Relaxed crystal structures

Tc2Si (Pnma), relaxed in r2SCAN:
{"group": "Pnma", "cell": {"a": 5.215, "b": 4.129, "c": 7.542}, "sites": [["Tc", "4c", 0.0423, 0.25, 0.2115], ["Tc", "4c", 0.1832, 0.25, 0.5574], ["Si", "4c", 0.7044, 0.25, 0.6095]]}

Ag2Si (Fm-3m), relaxed in r2SCAN:
{"group": "Fm-3m", "cell": {"a": 6.022}, "sites": [["Ag", "8c", 0.25, 0.25, 0.25], ["Si", "4a", 0, 0, 0]]}
